Relaxed structures from a DFT study of these cases:
- an O vacancy with added 2 F near the interface of orthorhombic Hf0.5Zr0.5O2(100) on amorphous SiO2
- an O vacancy near the interface of orthorhombic Hf0.5Zr0.5O2(100) on amorphous SiO2

They can include metastable forms and reference structures, such as a clean host or a free molecule. Learned potentials proposed many of the starting structures, and made any amorphous part.

A periodic cell (F2Hf25O173Si37Zr25), relaxed in r2SCAN:
262
Lattice="11.3069 0 0 0.0483 11.343 0 0 0 25.8547" pbc="T T T"
O 9.678 7.981 0.007
O 11.188 10.262 0.032
O 6.73 1.053 0.15
O 2.863 6 0.173
O 4.931 7.645 0.239
O 9.305 1.867 0.288
O 0.329 6.763 0.323
O 7.253 8.826 0.26
O 4.869 4.101 0.402
O 2.443 10.915 0.38
Zr 2.423 1.833 0.948
Zr 9.108 4.108 0.946
Hf 1.084 4.953 0.935
Hf 3.55 9.298 1.083
Zr 11.293 8.596 1.187
Zr 4.64 5.826 1.295
Zr 6.834 10.685 1.273
Hf 10.468 0.597 1.438
Hf 5.91 2.763 1.355
Hf 8.227 7.388 1.404
O 8.802 10.72 1.736
O 4.254 1.574 1.77
O 10.912 3.672 1.825
O 6.591 6.181 1.856
O 1.855 8.43 1.89
O 7.69 3.306 2.426
O 2.026 3.408 2.428
O 5.326 10.072 2.411
O 0.942 1.078 2.465
O 8.893 5.596 2.585
O 9.915 7.913 2.56
O 6.489 1.012 2.732
O 3.219 5.577 2.677
O 4.156 7.911 2.674
O 11.041 10.222 2.69
O 0.703 6.105 2.941
O 5.29 4.006 3.005
O 7.486 8.653 2.974
O 3.013 10.701 3.027
O 9.79 1.603 3.111
Zr 4.605 0.499 3.62
Zr 0.266 2.841 3.616
Zr 2.418 7.313 3.629
Zr 7.057 5.102 3.652
Zr 9.271 9.683 3.727
Hf 7.952 1.801 4.015
Hf 3.427 4.066 4.022
Hf 10.306 6.286 4.016
Hf 5.651 8.576 3.971
Hf 1.262 10.87 3.989
O 3.476 1.97 4.437
O 10.328 4.222 4.515
O 5.822 6.514 4.473
O 1.248 8.781 4.513
O 8.083 11.086 4.513
O 0.507 1.272 5.044
O 5.061 10.325 5.034
O 7.297 3.542 5.062
O 2.747 5.801 5.135
O 9.569 8.079 5.06
O 1.674 3.547 5.229
O 8.469 5.815 5.227
O 6.171 1.287 5.304
O 3.947 8.064 5.285
O 10.716 10.37 5.279
O 4.68 4.238 5.716
O 0.176 6.507 5.723
O 6.963 8.797 5.681
O 2.471 11.064 5.727
O 9.164 1.994 5.766
Zr 2.314 1.793 6.291
Zr 9.11 4.066 6.305
Zr 4.57 6.327 6.298
Zr 0.071 8.617 6.283
Zr 6.843 10.889 6.282
Hf 10.382 0.624 6.619
Hf 8.119 7.409 6.593
Hf 3.648 9.662 6.628
Hf 5.866 2.861 6.655
Hf 1.359 5.121 6.665
O 4.152 1.709 7.142
O 6.425 6.221 7.123
O 8.692 10.808 7.145
O 10.939 3.964 7.183
O 1.917 8.534 7.156
O 0.847 1.114 7.627
O 7.63 3.421 7.73
O 3.14 5.647 7.708
O 9.883 7.94 7.653
O 5.407 10.215 7.654
O 11.057 10.207 7.848
O 6.54 1.149 7.939
O 1.971 3.4 7.925
O 8.77 5.673 7.858
O 4.267 7.968 7.905
O 7.508 8.55 8.342
O 9.784 1.72 8.435
O 5.239 3.933 8.422
O 0.742 6.268 8.353
O 3.068 10.773 8.39
Zr 6.934 5.201 8.934
Zr 2.496 7.418 8.902
Zr 9.19 9.754 8.865
Zr 4.755 0.634 8.968
Zr 0.187 2.859 8.984
Hf 10.199 6.389 9.187
Hf 1.239 10.842 9.166
Hf 7.928 1.923 9.344
Hf 3.415 4.006 9.341
Hf 5.708 8.698 9.307
O 5.684 6.594 9.712
O 1.238 8.791 9.735
O 3.422 1.941 9.802
O 10.32 4.348 9.848
O 8.23 11.251 9.913
O 0.634 1.19 10.17
O 9.594 8.156 10.249
O 5.176 10.449 10.246
O 2.706 5.809 10.273
O 7.299 3.693 10.432
O 8.407 5.971 10.429
O 10.689 10.389 10.359
O 6.218 1.446 10.573
O 3.855 8.175 10.624
O 1.614 3.517 10.656
O 11.326 6.571 11.018
O 6.994 8.932 10.974
O 9.171 2.183 11.15
O 4.626 4.281 11.061
O 2.36 10.846 11.216
Zr 11.298 8.689 11.392
Zr 9.012 4.265 11.547
Zr 4.456 6.345 11.475
Zr 2.277 1.547 11.588
Hf 10.082 0.452 11.69
Zr 6.775 11.021 11.683
Hf 1.216 5.241 11.843
Hf 8.192 7.552 11.861
O 4.209 1.681 12.225
Hf 5.848 2.989 12.151
O 6.375 6.366 12.198
F 1.765 8.138 12.279
Hf 3.461 9.468 12.341
O 10.886 3.957 12.515
O 8.559 11.026 12.524
O 0.331 1.463 12.679
O 2.951 5.867 12.867
O 9.851 8.191 12.89
O 11.043 10.273 12.932
O 8.78 5.814 13.028
O 5.011 10.574 12.979
O 6.292 1.225 13.199
O 4.619 7.759 13.222
O 1.958 3.276 13.296
O 7.476 3.805 13.259
Si 0.336 2.876 13.442
Si 4.704 0.756 13.623
Si 6.103 7.229 13.62
O 7.265 8.301 13.563
F 2.915 0.626 13.66
O 4.627 3.577 13.768
O 0.732 5.863 13.759
Si 10.315 9.281 14.024
O 2.647 9.619 14.115
Si 7.819 5.138 14.184
Si 2.19 6.112 14.365
Si 3.195 3.569 14.465
O 6.5 6.023 14.662
O 0.246 8.667 14.845
O 11.082 2.735 14.898
O 9.188 9.629 15.13
O 2.8 4.913 15.239
Si 1.808 8.857 15.232
O 4.811 0.86 15.286
O 2.439 7.375 15.312
O 8.707 4.987 15.524
O 2.857 2.429 15.566
O 0.355 0.308 15.973
Si 11.082 1.793 16.209
Si 4.151 1.888 16.366
O 9.508 7.371 16.457
O 9.521 1.617 16.589
O 5.054 3.237 16.604
Si 9.197 8.96 16.63
O 1.757 9.561 16.701
Si 9.419 5.783 16.753
O 10.821 5.029 17.074
Si 0.529 10.519 17.15
O 0.561 2.636 17.341
O 7.512 3.114 17.336
O 7.776 9.152 17.435
O 10.432 9.71 17.393
Si 6.061 3.62 17.8
O 3.769 1.371 17.868
Si 8.708 2.191 17.857
Si 11.098 3.819 18.136
O 6.12 5.19 18.221
O 8.66 5.596 18.154
O 0.801 0.003 18.505
O 8.097 0.942 18.663
O 9.746 3.104 18.718
Si 7.079 8.924 18.913
O 5.619 2.747 19.089
Si 7.372 5.833 19.064
O 5.462 9.041 19.192
Si 4.308 1.836 19.345
O 0.683 4.324 19.354
O 7.354 7.407 19.355
O 1.292 6.897 19.701
O 7.775 9.986 19.913
Si 8.446 0.081 19.978
Si 0.313 10.947 19.98
O 0.559 9.369 20.06
O 10.066 11.241 20.115
O 4.75 0.522 20.151
O 3.331 2.653 20.376
Si 1.177 5.431 20.385
O 3.086 8.732 20.431
O 7.511 5.078 20.48
Si 1.551 8.236 20.581
Si 4.694 8.782 20.621
O 2.644 5.088 20.934
O 1.001 0.428 21.138
O 7.976 0.922 21.249
O 5.098 4.377 21.206
Si 3.592 3.897 21.421
O 5.19 7.426 21.363
Si 4.707 0.149 21.73
Si 6.593 4.621 21.727
O 0.191 5.52 21.671
O 5.081 9.921 21.713
O 1.063 7.946 22.105
O 7.21 3.258 22.309
O 3.274 0.408 22.369
Si 7.241 1.66 22.445
Si 1.703 0.644 22.561
O 5.758 1.037 22.577
Si 0.45 6.622 22.837
O 6.495 5.766 22.873
Si 5.457 7.012 22.91
O 3.399 3.651 23.02
O 1.405 2.126 23.144
O 4.079 6.673 23.669
O 10.394 6.769 23.685
O 1.237 10.915 23.675
O 8.11 1.38 23.787
O 6.16 8.217 23.758
O 1.607 6.207 23.87
Si 2.521 2.841 24.122
Si 2.816 6.942 24.68
O 3.314 1.721 24.961
O 2.644 8.471 25.177
Si 7.931 1.889 25.284
Si 10.183 6.435 25.273
Si 5.868 8.67 25.264
Si 1.141 11.093 25.262
O 1.875 3.579 25.472
O 10.678 4.782 25.515
O 7.436 3.392 25.638
O 5.199 10.097 25.644
O 0.592 1.219 25.786
O 8.636 5.889 25.82

A periodic cell (F2Hf25O173Si37Zr25), relaxed in r2SCAN:
262
Lattice="11.3069 0 0 0.0483 11.343 0 0 0 25.8547" pbc="T T T"
O 9.676 7.988 0.004
O 11.18 10.273 0.036
O 6.724 1.063 0.147
O 2.861 6.01 0.166
O 4.928 7.653 0.234
O 9.3 1.87 0.268
O 0.33 6.773 0.318
O 7.251 8.835 0.257
O 4.869 4.114 0.4
O 2.44 10.927 0.376
Zr 2.42 1.845 0.946
Zr 9.105 4.114 0.942
Hf 1.083 4.965 0.937
Hf 3.547 9.31 1.08
Zr 11.291 8.604 1.188
Zr 4.637 5.839 1.294
Zr 6.832 10.695 1.271
Hf 10.46 0.61 1.438
Hf 5.907 2.774 1.352
Hf 8.226 7.396 1.403
O 8.797 10.734 1.736
O 4.25 1.587 1.768
O 10.909 3.679 1.821
O 6.589 6.194 1.855
O 1.854 8.44 1.888
O 7.686 3.317 2.423
O 2.023 3.418 2.429
O 5.321 10.081 2.405
O 0.938 1.09 2.463
O 8.892 5.606 2.585
O 9.913 7.922 2.56
O 6.484 1.023 2.733
O 3.214 5.587 2.675
O 4.155 7.919 2.669
O 11.037 10.233 2.687
O 0.7 6.115 2.939
O 5.288 4.019 3.004
O 7.485 8.666 2.969
O 3.009 10.714 3.017
O 9.784 1.618 3.109
Zr 4.598 0.51 3.616
Zr 0.263 2.854 3.618
Zr 2.419 7.325 3.628
Zr 7.056 5.113 3.652
Zr 9.27 9.694 3.727
Hf 7.946 1.814 4.017
Hf 3.426 4.079 4.024
Hf 10.306 6.296 4.019
Hf 5.652 8.585 3.965
Hf 1.257 10.885 3.984
O 3.48 1.986 4.438
O 10.328 4.233 4.518
O 5.823 6.526 4.473
O 1.248 8.794 4.511
O 8.084 11.101 4.511
O 0.503 1.285 5.04
O 5.064 10.335 5.022
O 7.296 3.556 5.064
O 2.747 5.813 5.138
O 9.571 8.089 5.06
O 1.675 3.558 5.234
O 8.47 5.825 5.231
O 6.169 1.302 5.312
O 3.945 8.075 5.276
O 10.715 10.385 5.274
O 4.68 4.255 5.718
O 0.18 6.517 5.726
O 6.966 8.808 5.673
O 2.478 11.083 5.707
O 9.161 2.01 5.768
Zr 2.313 1.805 6.291
Zr 9.111 4.079 6.311
Zr 4.567 6.342 6.298
Zr 0.075 8.631 6.281
Zr 6.843 10.899 6.279
Hf 10.378 0.637 6.619
Hf 8.117 7.42 6.595
Hf 3.652 9.68 6.614
Hf 5.862 2.882 6.662
Hf 1.363 5.133 6.675
O 6.42 6.235 7.126
O 8.687 10.822 7.148
O 4.15 1.741 7.155
O 10.944 3.98 7.188
O 1.92 8.561 7.16
O 0.838 1.131 7.618
O 5.41 10.227 7.638
O 7.625 3.443 7.735
O 3.142 5.664 7.721
O 9.885 7.95 7.655
O 11.049 10.212 7.831
O 6.542 1.167 7.948
O 1.988 3.401 7.937
O 8.769 5.691 7.866
O 4.268 7.987 7.896
O 7.506 8.559 8.334
O 3.079 10.822 8.341
O 9.776 1.744 8.444
O 5.235 3.95 8.436
O 0.746 6.272 8.362
Zr 9.197 9.751 8.85
Zr 6.921 5.229 8.944
Zr 2.51 7.437 8.914
Zr 4.761 0.654 8.962
Zr 0.196 2.878 8.988
Hf 1.261 10.838 9.144
Hf 10.203 6.398 9.194
Hf 7.92 1.957 9.346
Hf 5.695 8.708 9.305
Hf 3.412 4.034 9.374
O 5.663 6.611 9.724
O 1.217 8.776 9.715
O 3.489 1.963 9.911
O 10.305 4.364 9.853
O 8.241 11.28 9.906
O 0.655 1.194 10.152
O 5.226 10.475 10.215
O 2.711 5.842 10.3
O 9.601 8.166 10.254
O 10.691 10.399 10.334
O 7.286 3.717 10.435
O 8.403 5.992 10.442
O 6.188 1.467 10.595
O 1.6 3.546 10.629
O 3.853 8.234 10.645
O 7.028 8.948 10.944
O 0.046 6.595 11.031
O 2.381 10.807 11.03
O 4.616 4.317 11.086
O 9.145 2.194 11.159
Zr 11.31 8.713 11.381
Zr 4.426 6.439 11.508
Zr 2.279 1.46 11.582
Zr 9.002 4.283 11.55
Zr 6.844 10.997 11.602
Hf 10.079 0.461 11.658
Hf 1.22 5.249 11.851
Hf 8.215 7.58 11.876
Hf 5.821 3.04 12.154
O 6.361 6.441 12.204
F 1.766 8.283 12.384
O 4.199 1.635 12.549
O 10.875 3.974 12.509
O 8.603 10.954 12.494
O 0.3 1.491 12.625
Hf 3.386 9.628 12.557
O 2.92 5.929 12.912
O 9.893 8.202 12.904
O 11.08 10.296 12.915
O 8.776 5.845 13.034
O 5.128 10.579 13.027
O 6.513 1.268 13.191
O 1.971 3.27 13.243
O 7.431 3.866 13.241
O 4.611 7.838 13.244
F 2.507 0.206 13.273
Si 0.342 2.885 13.407
Si 6.1 7.307 13.623
O 7.28 8.361 13.557
Si 5.06 0.742 13.683
O 4.666 3.714 13.753
O 0.695 5.837 13.775
Si 10.356 9.312 14.021
Si 7.791 5.188 14.178
Si 3.217 3.552 14.397
Si 2.135 6.074 14.419
O 2.836 9.527 14.429
O 6.498 6.101 14.668
O 11.137 2.714 14.877
O 0.287 8.736 14.869
O 9.207 9.649 15.113
O 2.745 4.831 15.239
O 4.883 0.798 15.301
O 2.923 2.322 15.418
Si 1.815 8.8 15.403
O 8.675 4.995 15.518
O 2.323 7.269 15.465
O 0.384 0.287 15.998
Si 11.124 1.786 16.195
Si 4.166 1.861 16.336
O 9.489 7.381 16.441
O 9.557 1.627 16.559
O 5.068 3.204 16.567
Si 9.161 8.971 16.606
Si 9.409 5.79 16.735
O 1.682 9.499 16.87
O 10.816 5.037 17.038
Si 0.467 10.519 17.206
O 0.599 2.658 17.311
O 7.521 3.07 17.328
O 7.721 9.152 17.384
O 10.354 9.733 17.417
O 3.741 1.372 17.832
Si 8.746 2.177 17.838
Si 6.07 3.587 17.776
Si 11.116 3.834 18.102
O 8.664 5.591 18.143
O 6.125 5.157 18.186
O 0.671 0.064 18.538
O 8.176 0.91 18.643
O 9.773 3.106 18.69
Si 7.042 8.921 18.871
Si 7.362 5.825 19.035
O 5.603 2.719 19.058
O 5.43 9.047 19.172
Si 4.277 1.835 19.321
O 0.687 4.353 19.325
O 7.315 7.4 19.298
O 1.296 6.917 19.695
O 7.746 9.973 19.873
Si 8.425 0.06 19.987
O 0.574 9.391 20.045
Si 0.268 10.959 20.025
O 4.697 0.518 20.132
O 3.312 2.667 20.348
O 10.022 11.185 20.261
Si 1.176 5.449 20.371
O 3.083 8.749 20.45
O 7.497 5.089 20.461
Si 1.548 8.252 20.58
Si 4.691 8.798 20.618
O 2.64 5.1 20.924
O 0.982 0.455 21.15
O 7.883 0.927 21.211
O 5.092 4.373 21.182
Si 3.583 3.903 21.405
O 5.194 7.444 21.356
Si 4.682 0.162 21.718
Si 6.582 4.632 21.711
O 0.188 5.532 21.658
O 5.093 9.941 21.701
O 1.043 7.962 22.098
O 7.207 3.274 22.297
O 3.251 0.397 22.367
Si 7.203 1.676 22.431
Si 1.687 0.655 22.572
O 5.707 1.082 22.563
Si 0.443 6.631 22.829
O 6.481 5.773 22.859
Si 5.452 7.026 22.904
O 3.394 3.654 23.004
O 1.399 2.138 23.152
O 4.073 6.689 23.66
O 10.388 6.771 23.681
O 1.217 10.924 23.679
O 8.077 1.383 23.769
O 6.16 8.225 23.755
O 1.604 6.22 23.859
Si 2.522 2.854 24.121
Si 2.811 6.954 24.675
O 3.315 1.735 24.958
O 2.64 8.482 25.174
Si 7.922 1.895 25.271
Si 10.182 6.442 25.271
Si 5.867 8.679 25.261
Si 1.132 11.103 25.266
O 1.877 3.592 25.471
O 10.678 4.791 25.514
O 7.433 3.4 25.63
O 5.197 10.106 25.638
O 0.588 1.231 25.787
O 8.634 5.896 25.818

A periodic cell (F2Hf25O173Si37Zr25, charge +2), relaxed in r2SCAN:
262
Lattice="11.3069 0 0 0.0483 11.343 0 0 0 25.8547" pbc="T T T"
O 9.695 7.973 0.001
O 11.188 10.27 0.046
O 6.726 1.068 0.148
O 2.857 5.994 0.116
O 4.92 7.665 0.245
O 9.299 1.881 0.279
O 0.344 6.773 0.317
O 7.256 8.834 0.256
O 2.462 10.94 0.335
O 4.871 4.142 0.39
Zr 2.395 1.844 0.984
Zr 9.099 4.104 0.96
Hf 1.083 4.977 1.007
Zr 11.306 8.606 1.197
Hf 3.59 9.37 1.154
Hf 5.901 2.779 1.343
Zr 4.646 5.86 1.303
Zr 6.841 10.703 1.263
Hf 10.454 0.609 1.436
Hf 8.225 7.392 1.404
O 8.799 10.733 1.731
O 4.241 1.593 1.767
O 10.912 3.677 1.833
O 6.594 6.193 1.851
O 1.881 8.445 1.866
O 7.675 3.315 2.426
O 2.014 3.401 2.445
O 5.327 10.079 2.405
O 0.936 1.08 2.464
O 3.162 5.578 2.622
O 8.889 5.603 2.588
O 9.914 7.92 2.553
O 6.475 1.029 2.729
O 4.164 7.906 2.685
O 11.038 10.228 2.686
O 0.687 6.123 2.928
O 5.274 4.045 2.986
O 7.49 8.658 2.971
O 3.012 10.7 2.974
O 9.782 1.615 3.109
Zr 4.613 0.516 3.629
Zr 0.248 2.846 3.641
Zr 2.426 7.318 3.644
Zr 7.058 5.109 3.66
Zr 9.271 9.69 3.729
Hf 7.945 1.811 4.022
Hf 3.425 4.078 4.013
Hf 10.296 6.3 4.027
Hf 5.667 8.576 3.979
Hf 1.257 10.879 3.985
O 3.484 1.988 4.428
O 10.328 4.236 4.521
O 5.825 6.521 4.472
O 1.254 8.791 4.492
O 8.08 11.097 4.506
O 0.505 1.275 5.039
O 5.066 10.33 5.017
O 7.294 3.553 5.064
O 2.755 5.805 5.115
O 9.571 8.087 5.06
O 1.676 3.552 5.236
O 8.471 5.823 5.234
O 6.164 1.298 5.308
O 3.945 8.067 5.278
O 10.724 10.379 5.268
O 4.68 4.249 5.71
O 0.193 6.519 5.715
O 6.967 8.804 5.68
O 2.495 11.082 5.683
O 9.164 2.007 5.764
Zr 2.316 1.802 6.294
Zr 9.11 4.075 6.319
Zr 4.571 6.333 6.302
Zr 0.074 8.627 6.284
Zr 6.845 10.897 6.284
Hf 10.379 0.631 6.62
Hf 8.12 7.415 6.603
Hf 3.654 9.675 6.612
Hf 5.859 2.881 6.664
Hf 1.362 5.128 6.673
O 6.424 6.231 7.124
O 8.689 10.818 7.145
O 4.15 1.738 7.154
O 10.947 3.977 7.186
O 1.92 8.564 7.151
O 0.841 1.125 7.612
O 5.411 10.222 7.636
O 7.625 3.437 7.735
O 3.138 5.663 7.709
O 9.888 7.947 7.653
O 11.049 10.209 7.827
O 6.54 1.162 7.949
O 1.991 3.398 7.941
O 8.771 5.687 7.867
O 4.269 7.983 7.893
O 7.507 8.557 8.346
O 3.079 10.822 8.331
O 9.779 1.738 8.44
O 5.235 3.95 8.434
O 0.747 6.269 8.356
Zr 6.923 5.224 8.942
Zr 2.507 7.434 8.91
Zr 9.204 9.749 8.852
Zr 4.758 0.645 8.959
Zr 0.197 2.876 8.988
Hf 1.261 10.833 9.141
Hf 10.21 6.392 9.194
Hf 7.928 1.948 9.342
Hf 5.686 8.704 9.302
Hf 3.415 4.027 9.377
O 5.666 6.606 9.718
O 1.215 8.773 9.71
O 3.499 1.959 9.921
O 10.308 4.357 9.851
O 8.24 11.272 9.909
O 0.659 1.193 10.146
O 5.231 10.472 10.217
O 2.715 5.836 10.294
O 9.601 8.16 10.253
O 10.694 10.396 10.335
O 7.285 3.709 10.434
O 8.408 5.982 10.441
O 6.19 1.464 10.603
O 1.607 3.538 10.638
O 3.854 8.233 10.627
O 0.05 6.588 11.035
O 7.022 8.938 10.965
O 2.386 10.813 11.02
O 4.622 4.313 11.097
O 9.143 2.19 11.159
Zr 11.314 8.709 11.385
Zr 4.427 6.441 11.494
Zr 2.264 1.468 11.575
Zr 9.012 4.278 11.552
Zr 6.844 10.995 11.615
Hf 10.077 0.454 11.662
Hf 1.228 5.245 11.854
Hf 8.23 7.564 11.862
Hf 5.86 3.029 12.112
O 6.359 6.451 12.198
F 1.777 8.284 12.373
O 10.879 3.978 12.507
Hf 3.386 9.64 12.545
O 8.601 10.95 12.498
O 0.299 1.492 12.614
O 4.201 1.677 12.585
O 2.937 5.93 12.912
O 9.887 8.203 12.9
O 11.079 10.29 12.914
O 8.772 5.847 13.034
O 5.12 10.611 13.023
O 6.523 1.277 13.193
O 7.42 3.875 13.229
O 4.612 7.863 13.225
F 2.515 0.207 13.262
O 1.959 3.263 13.261
Si 0.327 2.88 13.412
Si 6.089 7.314 13.612
O 7.27 8.379 13.552
Si 5.076 0.762 13.712
O 4.653 3.654 13.774
O 0.715 5.825 13.786
Si 10.356 9.307 14.027
Si 7.788 5.188 14.18
Si 3.188 3.52 14.424
Si 2.16 6.078 14.419
O 2.837 9.528 14.421
O 6.488 6.111 14.656
O 11.096 2.7 14.867
O 0.295 8.718 14.853
O 9.207 9.643 15.112
O 2.783 4.837 15.238
O 4.879 0.809 15.319
O 2.9 2.304 15.449
Si 1.814 8.803 15.406
O 8.658 4.994 15.518
O 2.348 7.278 15.457
O 0.361 0.279 15.984
Si 11.095 1.775 16.192
Si 4.154 1.858 16.371
O 9.479 7.379 16.428
O 9.532 1.618 16.56
O 5.045 3.207 16.586
Si 9.157 8.967 16.612
Si 9.4 5.79 16.737
O 1.68 9.508 16.862
O 10.809 5.037 17.023
Si 0.459 10.523 17.203
O 0.586 2.654 17.288
O 7.502 3.065 17.341
O 7.719 9.155 17.385
O 10.355 9.725 17.416
Si 8.734 2.176 17.846
Si 6.057 3.59 17.793
O 3.73 1.364 17.86
Si 11.111 3.832 18.086
O 8.656 5.593 18.143
O 6.114 5.162 18.19
O 0.664 0.079 18.526
O 8.177 0.909 18.657
O 9.77 3.11 18.682
Si 7.05 8.929 18.877
Si 7.353 5.829 19.035
O 5.585 2.728 19.079
O 5.441 9.079 19.179
Si 4.263 1.841 19.348
O 0.705 4.351 19.293
O 7.306 7.403 19.298
O 1.287 6.93 19.664
O 7.778 9.963 19.881
Si 8.438 0.059 19.998
O 0.582 9.406 20.032
Si 0.277 10.974 20.018
O 4.679 0.53 20.169
Si 1.174 5.459 20.332
O 10.039 11.213 20.285
O 3.293 2.679 20.368
O 3.088 8.745 20.447
O 7.489 5.088 20.459
Si 1.55 8.258 20.556
Si 4.695 8.814 20.614
O 2.638 5.131 20.906
O 1.025 0.457 21.137
O 7.88 0.918 21.22
O 5.084 4.38 21.212
O 5.213 7.456 21.343
Si 3.567 3.929 21.4
O 0.174 5.532 21.615
Si 6.585 4.631 21.713
O 5.078 9.943 21.723
Si 4.687 0.167 21.75
O 1.039 7.961 22.077
O 7.207 3.276 22.306
O 3.268 0.418 22.436
Si 7.21 1.677 22.435
Si 1.693 0.643 22.572
O 5.719 1.078 22.596
Si 0.431 6.625 22.782
O 6.495 5.779 22.861
Si 5.476 7.037 22.882
O 3.341 3.699 23.004
O 1.389 2.111 23.196
O 4.08 6.706 23.629
O 10.39 6.754 23.664
O 1.208 10.905 23.672
O 8.095 1.393 23.773
O 1.595 6.203 23.815
O 6.161 8.23 23.761
Si 2.499 2.882 24.117
Si 2.806 6.925 24.611
O 3.36 1.819 24.987
Si 10.194 6.43 25.246
O 2.613 8.432 25.196
Si 7.925 1.903 25.267
Si 5.864 8.678 25.262
Si 1.126 11.101 25.254
O 1.85 3.598 25.489
O 10.696 4.792 25.538
O 7.428 3.404 25.643
O 5.192 10.106 25.652
O 0.594 1.23 25.787
O 8.654 5.886 25.818
